Relaxed structures from a DFT study of these cases:
- an O vacancy with added N near the interface of amorphous Al2O3 on amorphous InGaZnO4
- an O vacancy near the interface of amorphous Al2O3 on amorphous InGaZnO4

They can include metastable forms and reference structures, such as a clean host or a free molecule. Learned potentials proposed many of the starting structures, and made any amorphous part.

A periodic cell (Al52Ga20In20NO157Zn20, charge +1), relaxed in r2SCAN:
270
Lattice="11 0 0 0 11 0 0 0 25.6374" pbc="T T T"
Ga 8.284 3.721 0.306
O 7.601 9.448 0.267
O 0.319 9.92 0.289
In 2.527 3.991 0.35
Zn 6.982 0.243 0.647
Zn 3.501 0.703 0.741
O 5.738 7.12 0.659
In 3.582 7.279 1.021
Ga 5.747 5.227 1.095
O 8.93 5.32 1.071
In 10.904 6.157 1.149
O 1.451 7.704 1.134
In 9.438 9.104 1.114
O 5.913 3.181 1.199
O 3.881 5.266 1.306
O 3.047 2.409 1.556
O 9.049 2.664 1.622
Zn 10.958 2.94 1.625
O 0.368 1.038 1.725
Zn 1.502 9.535 1.883
O 0.86 4.533 2.199
N 3.041 10.57 2.325
O 5.989 0.243 2.356
O 9.686 7.49 2.547
Ga 5.936 2.064 2.607
O 8.889 10.571 2.557
O 6.418 5.484 2.896
Zn 8.495 5.726 2.968
O 4.344 7.679 2.97
Ga 10.471 0.313 3.136
Ga 2.841 2.179 3.312
In 4.591 9.76 3.416
Zn 8.917 2.81 3.544
O 0.393 9.68 3.528
O 2.632 0.355 3.597
O 1.162 6.782 3.745
O 7.219 2.058 3.922
O 4.622 2.571 3.857
Zn 5.006 4.602 4.011
Ga 1.345 4.922 3.967
Ga 10.751 7.94 4.001
O 9.385 4.505 4.276
Zn 2.986 7.157 4.297
In 6.124 7.197 4.297
In 7.56 10.903 4.257
O 1.676 3.03 4.37
O 6.288 9.248 4.372
O 10.147 1.443 4.544
O 3.235 5.19 4.527
Zn 1.683 10.101 4.962
O 8.004 6.836 5.065
O 3.198 8.944 5.067
Ga 5.698 2.332 5.537
Zn 0.083 2.925 5.628
O 6.158 4.142 5.568
O 8.858 10.117 5.714
O 10.701 8.089 5.793
O 6.459 0.735 5.927
O 0.837 4.89 5.862
In 8.336 4.93 6.007
O 5.056 6.783 6.081
In 2.765 3.999 6.326
O 4.067 2.253 6.536
In 8.735 8.218 6.69
O 0.985 10.698 6.678
In 9.899 0.516 6.814
Zn 0.326 6.499 6.756
O 9.665 2.641 7.045
In 3.982 8.297 6.958
Zn 2.688 0.881 7.159
O 1.438 2.513 7.152
Zn 5.636 5.347 7.367
O 9.461 6.233 7.417
O 4.169 10.369 7.38
O 1.858 7.631 7.545
O 7.421 4.443 7.819
O 7 8.76 7.803
Ga 0.878 9.212 7.83
In 6.388 10.8 7.758
O 3.963 4.469 7.972
O 8.407 0.406 8.36
Ga 4.349 2.695 8.512
O 10.166 8.911 8.454
O 6.021 1.883 8.588
In 8.039 2.567 8.551
In 0.225 3.078 8.773
Zn 8.538 5.526 9.043
O 3.286 1.168 9.109
O 4.209 8.285 9.091
O 10.903 1.024 9.235
O 5.903 6.075 9.262
O 1.939 9.724 9.328
Ga 3.857 10.174 9.277
Zn 2.26 7.539 9.553
O 9.45 3.833 9.659
In 6.314 8.112 9.675
O 5.654 10.412 9.895
Zn 1.573 0.515 10.003
O 1.663 3.893 10.008
Ga 9.994 7.928 10.049
O 8.314 7.085 10.215
O 0.478 6.911 10.342
In 9.358 0.192 10.367
O 4.514 3.388 10.36
Ga 4.692 5.256 10.352
Zn 5.98 1.374 10.54
O 7.913 1.722 10.634
O 3.181 6.358 10.77
Ga 2.853 2.984 11.173
O 9.744 9.356 11.242
O 2.112 1.372 11.606
In 1.192 5.319 11.601
In 9.145 3.008 11.715
O 3.4 9.344 11.777
O 5.417 5.901 12.022
Zn 7.51 6.356 11.98
Ga 4.214 7.486 11.96
O 5.907 8.442 11.969
O 5.171 1.222 12.257
O 10.973 3.632 12.292
Zn 5.045 10.312 12.299
O 10.082 0.987 12.358
O 8.122 4.639 12.45
O 2.809 4.173 12.555
Ga 0.855 1.233 12.915
Ga 9.8 8.947 13.05
O 8.302 7.789 13.229
Ga 2.286 9.123 13.267
Zn 4.345 4.846 13.425
O 0.535 8.278 13.377
O 3.236 7.364 13.486
O 0.542 5.607 13.619
Ga 5.954 2.002 13.681
O 7.827 2.182 13.728
Ga 6.681 8.454 13.789
O 1.486 10.748 13.83
O 5.882 3.808 14.005
Al 0.035 3.985 14.09
Al 7.725 4.088 14.076
O 6.255 10.211 14.059
O 0.714 2.33 14.354
O 9.514 10.013 14.523
Al 0.631 6.989 14.613
In 9.32 1.121 14.806
O 9.394 3.806 14.868
O 7.438 5.606 15.048
O 3.073 9.246 15.076
O 5.715 7.625 15.228
O 4.11 5.698 15.316
Al 3.615 7.521 15.305
O 5.337 1.461 15.381
O 10.187 7.269 15.571
Al 1.893 10.453 15.579
O 1.953 6.772 15.714
Al 6.186 10.934 15.673
O 3.042 3.379 15.77
Al 5.801 5.729 15.837
O 0.664 4.244 15.98
Al 2.438 5.042 16.046
Al 8.634 6.515 16.039
Al 9.808 9.015 15.991
Al 1.366 2.497 16.067
O 7.835 0.319 16.224
O 2.214 0.985 16.29
O 8.172 8.284 16.323
Al 4.579 2.77 16.393
O 0.433 9.695 16.358
O 10.491 1.88 16.543
Al 9.771 3.582 16.69
O 5.715 4.129 16.774
O 5.518 9.762 16.798
Al 6.51 8.242 16.938
O 8.918 5.171 17.194
O 8.044 2.828 17.25
O 3.937 7.67 17.277
O 6.644 6.415 17.374
Al 7.254 4.352 17.623
O 2.716 10.174 17.72
Al 7.886 1.164 17.784
O 2.492 5.209 17.822
Al 4.17 9.315 17.846
O 4.273 1.946 17.913
O 1.525 2.593 18.041
Al 2.616 1.052 18.136
Al 0.966 9.598 18.073
Al 2.713 6.875 18.32
O 10.311 3.539 18.504
O 1.359 7.956 18.546
O 6.469 0.544 18.646
Al 10.864 1.8 18.633
O 10.188 9.114 18.597
Al 1.157 4.307 18.664
O 6.754 8.522 18.716
O 0.854 0.222 18.831
O 9.296 0.834 18.787
O 0.126 5.756 18.93
Al 9.454 5.065 19.228
Al 7.203 6.809 19.155
O 7.459 4.755 19.335
O 8.941 6.847 19.339
Al 10.694 7.458 19.29
Al 5.099 1.526 19.46
O 4.549 9.347 19.635
Al 9.467 10.318 19.678
Al 6.375 9.982 19.794
O 3.329 0.903 19.888
O 3.445 6.746 19.936
O 1.904 4.238 20.345
O 5.942 6.403 20.348
O 0.444 1.933 20.447
O 5.976 2.808 20.453
O 7.979 10.184 20.533
Al 0.966 0.214 20.721
Al 4.834 7.774 20.737
Al 6.149 4.635 20.778
O 5.556 0.356 20.881
O 2.063 9.77 20.86
Al 3.753 10.487 20.947
O 9.751 4.725 20.964
O 0.102 7.492 21.024
Al 2.954 5.484 21.063
O 10.435 10.391 21.107
Al 1.314 2.998 21.478
O 6.19 8.776 21.48
O 4.388 4.588 21.639
Al 6.595 1.645 21.802
Al 0.056 5.789 21.824
Al 1.666 8.179 21.775
O 3.611 8.24 22.02
O 8.261 2.325 22.233
O 1.829 6.288 22.162
Al 7.588 9.604 22.154
O 7.174 4.853 22.304
Al 8.842 4.164 22.379
O 1.003 0.481 22.546
O 2.708 2.447 22.496
O 0.459 3.988 22.628
O 3.871 10.918 22.778
Al 4.166 3.353 22.889
Al 10.615 10.247 22.886
O 6.996 0.099 23.026
O 9.066 9.071 23.01
O 5.613 2.358 23.128
O 9.827 5.933 23.143
Al 2.476 0.853 23.318
O 0.79 8.87 23.297
O 5.021 6.458 23.648
Al 4.18 7.953 23.64
Al 6.569 5.752 23.718
Al 9.295 7.46 23.79
Al 5.353 10.849 23.766
Al 8.697 1.691 23.853
O 10.007 0.524 24.21
O 9.29 3.528 24.186
O 7.595 7.142 24.206
Al 0.055 3.985 24.304
O 5.401 9.138 24.287
O 4.084 3.493 24.651
O 2.89 8.133 24.825
O 2.156 0.557 24.989
Al 5.718 2.64 25.022
Al 1.065 8.432 25.028
O 6.681 4.561 25.08
O 7.504 1.918 25.168
O 0.969 5.211 25.184
Al 6.586 8.195 25.227
O 5.164 0.815 25.269
O 0.581 2.63 25.323
O 10.287 7.689 25.261
Al 0.445 0.771 25.528

A periodic cell (Al52Ga20In20NO157Zn20, charge +4, net moment 1 μB), relaxed in HSE06:
270
Lattice="11 0 0 0 11 0 0 0 25.6374" pbc="T T T"
Ga 8.267 3.698 0.349
O 7.607 9.459 0.329
O 0.361 9.864 0.27
Zn 3.544 0.889 0.515
In 2.481 3.839 0.511
Zn 7.019 0.284 0.578
O 5.627 7.195 0.756
O 1.584 7.559 0.813
In 10.938 6.11 1.017
In 9.444 9.028 1.047
O 8.942 5.276 1.085
O 3.847 5.288 1.226
Ga 5.742 5.317 1.205
O 6.042 3.325 1.312
Zn 10.897 2.856 1.617
O 0.411 0.974 1.695
O 3.055 2.225 1.73
O 9.002 2.623 1.705
N 3.531 9.911 1.714
Zn 1.477 9.203 1.787
O 4.426 9.274 1.984
O 0.885 4.445 2.122
O 6.212 0.367 2.32
O 9.784 7.42 2.495
O 9.03 10.385 2.601
Ga 6.124 2.13 2.668
O 6.395 5.681 3.018
Zn 8.569 5.687 2.975
Ga 10.57 0.208 3.096
O 0.585 9.59 3.428
Ga 2.989 1.96 3.524
Zn 8.981 2.721 3.646
O 1.27 6.75 3.568
Ga 1.457 4.863 3.84
O 4.751 2.58 3.89
Ga 10.834 7.85 3.946
In 7.492 10.739 4.019
O 7.3 1.981 4.116
Zn 5.161 4.59 4.13
O 2.977 0.236 4.157
O 6.011 9.207 4.174
O 9.423 4.468 4.284
O 1.782 3.01 4.383
O 3.34 5.169 4.414
Zn 2.969 7.019 4.436
O 10.319 1.349 4.509
In 6.305 7.261 4.538
Zn 1.648 9.959 5.017
In 4.547 10.323 5.133
O 8.151 6.812 5.173
O 3.149 8.678 5.197
Ga 5.75 2.279 5.568
Zn 0.088 3.064 5.617
O 6.261 4.057 5.67
O 0.964 4.972 5.727
O 10.806 8.113 5.721
O 8.69 10.086 5.661
O 6.178 0.479 5.797
In 8.479 4.838 6.087
O 5.084 6.679 6.113
In 2.803 3.955 6.253
In 9.845 0.571 6.538
O 4.022 2.14 6.485
In 8.874 8.196 6.742
O 0.947 10.689 6.688
O 9.5 2.697 6.791
Zn 0.411 6.496 6.763
Zn 2.413 1.021 7.189
O 1.34 2.665 7.179
In 3.906 7.947 7.187
O 4.288 10.07 7.217
Zn 5.728 5.238 7.441
O 9.605 6.192 7.428
O 1.834 7.602 7.661
O 7.133 8.7 7.85
In 6.621 10.735 7.753
O 4.002 4.375 7.865
O 7.521 4.491 7.903
Ga 0.893 9.242 7.897
O 8.573 0.447 8.24
O 6.115 1.861 8.42
Ga 4.417 2.633 8.465
In 8.128 2.582 8.526
O 10.201 8.858 8.48
O 3.34 1.067 8.969
In 0.356 3.066 8.961
Zn 8.709 5.509 9.085
Ga 3.958 10.186 9.126
O 5.819 6.098 9.249
O 4.243 8.304 9.205
O 0.082 1.02 9.271
O 2.02 9.717 9.317
O 9.551 3.777 9.655
In 6.363 8.08 9.72
O 5.742 10.436 9.73
Zn 2.213 7.628 9.753
Zn 1.706 0.447 10.129
O 1.778 3.926 10.092
Ga 10 7.909 10.109
O 8.338 7.041 10.234
In 9.493 0.197 10.31
O 4.556 3.369 10.301
Ga 4.711 5.256 10.416
O 0.476 6.906 10.447
Zn 6.094 1.287 10.507
O 7.996 1.69 10.539
O 3.202 6.364 10.824
Ga 2.957 2.999 11.244
O 9.733 9.362 11.234
O 2.209 1.394 11.667
In 1.234 5.305 11.691
In 9.167 2.938 11.763
O 3.357 9.35 11.843
O 5.882 8.487 11.948
O 5.456 5.921 12.043
Zn 7.558 6.328 12.039
Ga 4.221 7.51 11.995
O 10.163 0.979 12.211
O 5.247 1.217 12.213
O 0.007 3.595 12.326
O 8.166 4.596 12.449
Zn 4.937 10.342 12.429
O 2.875 4.186 12.601
Ga 0.867 1.247 12.918
Ga 9.781 8.974 13.054
O 8.274 7.826 13.216
Ga 2.242 9.096 13.318
O 0.494 8.266 13.408
Zn 4.396 4.873 13.472
O 3.229 7.36 13.507
O 0.499 5.587 13.649
Ga 5.996 1.986 13.673
O 7.88 2.146 13.694
Ga 6.656 8.473 13.785
O 1.458 10.744 13.833
O 5.922 3.785 13.984
Al 10.992 3.963 14.129
Al 7.733 4.089 14.082
O 6.19 10.213 14.084
O 0.551 2.241 14.41
O 9.493 10.05 14.516
Al 0.575 6.973 14.642
In 9.324 1.141 14.886
O 9.355 3.798 14.905
O 7.416 5.619 15.036
O 3 9.227 15.12
O 5.685 7.633 15.221
O 4.09 5.689 15.331
Al 3.567 7.503 15.321
O 5.319 1.479 15.362
O 10.133 7.274 15.589
Al 1.822 10.45 15.588
O 1.914 6.741 15.718
Al 6.146 10.954 15.692
O 2.992 3.357 15.755
Al 5.782 5.729 15.837
O 0.621 4.214 15.972
Al 2.398 5.015 16.043
Al 9.761 9.023 15.974
Al 1.313 2.48 16.106
Al 8.578 6.53 16.068
O 7.8 0.336 16.228
O 2.16 0.97 16.311
O 8.123 8.31 16.31
Al 4.539 2.773 16.387
O 0.369 9.706 16.38
O 10.422 1.875 16.627
Al 9.733 3.598 16.723
O 5.686 4.13 16.763
O 5.465 9.781 16.808
Al 6.452 8.246 16.902
O 8.882 5.181 17.212
O 8.015 2.856 17.264
O 3.885 7.659 17.271
O 6.626 6.422 17.353
Al 7.21 4.367 17.632
Al 7.873 1.2 17.767
O 2.424 5.189 17.81
Al 4.099 9.306 17.812
O 2.658 10.18 17.776
O 4.216 1.967 17.911
O 1.472 2.59 18.053
Al 0.9 9.613 18.102
Al 2.561 1.057 18.154
Al 2.639 6.854 18.29
O 10.268 3.552 18.528
O 1.306 7.957 18.547
O 6.419 0.627 18.591
Al 10.789 1.794 18.642
O 10.138 9.122 18.631
Al 1.121 4.292 18.69
O 6.674 8.529 18.68
O 0.783 0.24 18.847
O 9.197 0.807 18.849
O 0.105 5.748 19.003
Al 7.165 6.821 19.127
Al 9.411 5.075 19.233
O 7.38 4.787 19.343
O 8.898 6.853 19.293
Al 10.642 7.462 19.277
Al 5.028 1.584 19.467
O 4.553 9.365 19.628
Al 6.315 10.11 19.587
Al 9.324 10.258 19.704
O 3.317 0.918 19.891
O 3.428 6.683 19.877
O 1.914 4.206 20.346
O 5.929 6.473 20.367
O 0.373 1.952 20.458
O 5.888 2.865 20.484
O 7.803 9.93 20.521
Al 0.816 0.232 20.73
Al 4.738 7.77 20.657
O 5.572 0.372 20.841
Al 6.102 4.692 20.801
O 1.95 9.832 20.845
Al 3.671 10.471 20.904
O 9.659 4.76 20.972
O 10.992 7.536 21.013
Al 2.891 5.498 21.069
O 10.259 10.464 21.131
Al 1.269 3.005 21.47
Al 1.561 8.203 21.73
Al 6.566 1.706 21.785
O 4.332 4.659 21.759
Al 10.961 5.828 21.785
O 3.463 8.256 21.845
O 5.876 8.658 21.974
O 1.725 6.312 22.11
Al 7.402 9.573 22.204
O 8.194 2.437 22.263
Al 8.781 4.289 22.432
O 7.074 4.941 22.357
O 2.647 2.417 22.509
O 0.889 0.479 22.565
O 0.411 4.006 22.604
O 3.854 10.881 22.763
Al 4.088 3.333 22.919
Al 10.464 10.257 22.88
O 6.995 0.176 22.987
O 8.922 9.087 23.031
O 5.526 2.31 23.142
O 9.705 5.957 23.111
O 0.628 8.886 23.213
Al 2.408 0.793 23.252
Al 4.402 8.366 23.311
Al 5.365 0.06 23.746
Al 8.689 1.766 23.838
Al 6.439 5.846 23.753
O 4.888 6.688 23.833
Al 9.186 7.479 23.78
O 9.313 3.556 24.234
O 9.94 0.533 24.253
Al 0.1 3.919 24.284
O 7.495 7.184 24.285
O 5.407 9.375 24.441
O 2.888 8.389 24.468
O 4.021 3.467 24.708
O 2.145 0.516 24.948
Al 1.074 8.47 24.864
Al 5.742 2.785 25.04
O 6.555 4.62 25.076
O 1.056 5.128 25.148
O 7.501 2.027 25.16
O 10.25 7.67 25.215
O 5.23 0.955 25.296
O 0.607 2.582 25.342
Al 6.508 8.275 25.309
Al 0.431 0.721 25.501
In 3.577 6.872 25.618

A periodic cell (Al52Ga20In20NO157Zn20, charge +4, net moment 1 μB), relaxed in HSE06:
270
Lattice="11 0 0 0 11 0 0 0 25.6374" pbc="T T T"
In 3.599 6.875 -0.001
Ga 8.285 3.701 0.335
O 7.604 9.466 0.331
O 0.391 9.853 0.303
Zn 3.572 0.835 0.526
In 2.501 3.82 0.51
Zn 6.998 0.286 0.563
O 5.638 7.192 0.772
O 1.599 7.536 0.803
In 10.937 6.101 0.998
In 9.441 9.033 1.045
O 8.946 5.283 1.082
O 3.855 5.277 1.232
Ga 5.748 5.306 1.207
O 6.011 3.301 1.3
N 4.354 9.955 1.446
Zn 10.91 2.861 1.622
O 0.41 0.977 1.709
O 3.063 2.186 1.731
O 9.018 2.633 1.69
Zn 1.425 9.097 1.846
O 0.894 4.455 2.118
O 3.785 9.269 2.171
O 6.098 0.316 2.296
O 9.786 7.428 2.495
Ga 6.046 2.097 2.646
O 9.006 10.403 2.59
O 6.399 5.664 3.018
Zn 8.57 5.679 2.974
Ga 10.554 0.213 3.099
Ga 2.953 1.95 3.531
O 0.564 9.595 3.451
Zn 8.945 2.712 3.627
O 1.269 6.775 3.567
Ga 1.456 4.879 3.835
O 4.72 2.574 3.895
O 7.272 1.927 4.043
Ga 10.81 7.841 3.968
In 7.474 10.721 4.022
Zn 5.154 4.583 4.128
O 5.991 9.2 4.16
O 2.934 0.274 4.267
O 9.409 4.449 4.282
O 1.758 3.026 4.374
O 3.336 5.176 4.415
O 10.293 1.351 4.512
Zn 2.968 7.026 4.454
In 6.301 7.256 4.527
Zn 1.624 9.954 5.044
In 4.529 10.309 5.136
O 8.148 6.809 5.167
O 3.128 8.677 5.237
Ga 5.716 2.269 5.57
Zn 0.063 3.075 5.601
O 6.267 4.031 5.654
O 0.953 4.99 5.72
O 10.795 8.112 5.738
O 8.68 10.076 5.657
O 6.166 0.479 5.79
In 8.468 4.829 6.087
O 5.084 6.679 6.109
In 2.783 3.966 6.255
In 9.825 0.571 6.539
O 4.005 2.153 6.495
O 0.919 10.691 6.708
O 9.476 2.701 6.785
Zn 0.403 6.497 6.782
In 8.859 8.192 6.752
Zn 2.389 1.033 7.173
O 1.315 2.677 7.17
In 3.908 7.939 7.204
O 4.322 10.061 7.23
Zn 5.718 5.24 7.44
O 9.591 6.186 7.43
O 1.826 7.601 7.675
In 6.596 10.733 7.757
O 3.989 4.386 7.862
O 7.502 4.493 7.902
O 7.124 8.7 7.86
Ga 0.88 9.241 7.91
O 8.553 0.446 8.238
O 6.098 1.862 8.42
Ga 4.4 2.639 8.463
In 8.112 2.582 8.525
O 10.187 8.853 8.489
O 3.321 1.068 8.955
In 0.342 3.073 8.96
Zn 8.69 5.51 9.087
Ga 3.946 10.189 9.132
O 5.806 6.105 9.248
O 4.232 8.306 9.22
O 0.063 1.029 9.272
O 2.01 9.721 9.324
O 9.534 3.779 9.652
In 6.354 8.084 9.73
O 5.727 10.443 9.743
Zn 2.204 7.632 9.763
Zn 1.691 0.458 10.119
O 1.769 3.927 10.09
Ga 9.989 7.908 10.118
O 8.327 7.04 10.239
In 9.479 0.199 10.313
O 4.545 3.371 10.297
Ga 4.702 5.259 10.416
Zn 6.082 1.296 10.508
O 7.985 1.693 10.54
O 0.467 6.908 10.453
O 3.192 6.364 10.83
Ga 2.948 3.001 11.244
O 9.725 9.365 11.238
O 2.202 1.395 11.662
In 1.229 5.308 11.692
In 9.161 2.941 11.762
O 3.356 9.35 11.845
O 5.45 5.922 12.042
Zn 7.552 6.33 12.045
Ga 4.217 7.511 11.998
O 5.881 8.487 11.951
O 10.157 0.983 12.213
O 5.239 1.224 12.216
O 0 3.601 12.325
Zn 4.937 10.345 12.426
O 8.162 4.599 12.451
O 2.871 4.186 12.601
Ga 0.863 1.247 12.916
Ga 9.78 8.977 13.058
O 8.274 7.828 13.219
Ga 2.241 9.098 13.319
O 0.494 8.269 13.409
Zn 4.392 4.874 13.474
O 3.227 7.361 13.511
Ga 5.994 1.99 13.673
O 7.877 2.15 13.694
O 0.502 5.589 13.652
Ga 6.657 8.478 13.788
O 1.458 10.747 13.832
O 5.92 3.79 13.988
Al 10.992 3.965 14.128
Al 7.733 4.091 14.085
O 6.192 10.219 14.084
O 0.554 2.245 14.408
O 9.495 10.054 14.518
Al 0.577 6.976 14.644
In 9.325 1.147 14.885
O 9.356 3.798 14.905
O 7.42 5.622 15.037
O 3.002 9.232 15.12
O 5.687 7.637 15.222
O 4.092 5.693 15.332
Al 3.569 7.507 15.323
O 5.322 1.483 15.363
O 10.136 7.28 15.591
Al 1.825 10.455 15.587
O 1.915 6.746 15.721
Al 6.151 10.959 15.692
O 2.995 3.362 15.754
Al 5.785 5.733 15.837
O 0.623 4.217 15.972
Al 2.4 5.019 16.042
Al 9.764 9.028 15.976
Al 1.316 2.484 16.105
Al 8.58 6.535 16.07
O 7.804 0.342 16.227
O 2.164 0.974 16.309
O 8.126 8.316 16.311
Al 4.543 2.78 16.386
O 0.373 9.71 16.381
O 10.427 1.878 16.626
Al 9.738 3.602 16.723
O 5.691 4.135 16.765
O 5.47 9.786 16.808
Al 6.455 8.251 16.903
O 8.888 5.186 17.211
O 8.021 2.861 17.265
O 3.89 7.665 17.27
O 6.632 6.427 17.353
Al 7.216 4.372 17.632
Al 7.88 1.205 17.767
O 2.428 5.193 17.808
Al 4.104 9.312 17.813
O 2.663 10.186 17.776
O 4.223 1.972 17.909
O 1.478 2.594 18.052
Al 0.905 9.618 18.101
Al 2.567 1.063 18.153
Al 2.642 6.859 18.286
O 10.274 3.557 18.528
O 1.312 7.963 18.547
O 6.426 0.63 18.59
Al 10.796 1.799 18.643
O 10.144 9.128 18.631
Al 1.126 4.296 18.69
O 6.677 8.533 18.681
O 0.789 0.244 18.848
O 9.204 0.813 18.851
O 0.112 5.754 19.005
Al 7.173 6.825 19.127
Al 9.418 5.082 19.232
O 7.39 4.795 19.343
O 8.906 6.86 19.293
Al 10.649 7.468 19.279
Al 5.037 1.592 19.464
O 4.558 9.372 19.629
Al 6.323 10.115 19.587
Al 9.334 10.264 19.706
O 3.323 0.928 19.89
O 3.435 6.689 19.871
O 1.923 4.208 20.344
O 5.937 6.477 20.367
O 0.381 1.956 20.457
O 5.904 2.871 20.475
O 7.812 9.935 20.519
Al 0.827 0.236 20.732
Al 4.745 7.774 20.652
O 5.58 0.38 20.84
Al 6.112 4.698 20.802
O 1.963 9.837 20.851
Al 3.681 10.484 20.901
O 9.668 4.766 20.971
O 0 7.544 21.016
Al 2.898 5.504 21.062
O 10.27 10.468 21.134
Al 1.279 3.007 21.468
O 4.341 4.667 21.749
Al 1.572 8.206 21.732
Al 6.58 1.717 21.781
Al 10.967 5.834 21.784
O 3.472 8.245 21.847
O 5.886 8.661 21.968
O 1.73 6.311 22.107
Al 7.413 9.575 22.201
O 8.214 2.436 22.265
Al 8.797 4.287 22.432
O 7.088 4.942 22.36
O 2.657 2.424 22.511
O 0.9 0.486 22.567
O 0.412 4.002 22.602
O 3.862 10.889 22.757
Al 4.098 3.346 22.912
Al 10.478 10.26 22.883
O 7.007 0.181 22.981
O 8.932 9.09 23.031
O 5.549 2.345 23.127
O 9.713 5.961 23.112
O 0.644 8.893 23.22
Al 2.419 0.8 23.258
Al 4.414 8.351 23.31
Al 5.375 0.049 23.731
Al 8.703 1.758 23.841
Al 6.46 5.844 23.76
O 4.909 6.682 23.843
Al 9.195 7.483 23.782
O 9.331 3.551 24.237
O 9.956 0.524 24.264
Al 0.12 3.902 24.283
O 7.507 7.187 24.296
O 5.422 9.37 24.427
O 2.906 8.379 24.469
O 4.033 3.481 24.699
Al 1.1 8.478 24.868
O 2.162 0.501 24.953
Al 5.75 2.785 25.026
O 6.58 4.618 25.087
O 1.067 5.113 25.146
O 7.514 2.023 25.161
O 10.258 7.678 25.218
O 5.242 0.972 25.256
O 0.63 2.571 25.345
Al 6.509 8.272 25.32
Al 0.453 0.712 25.52
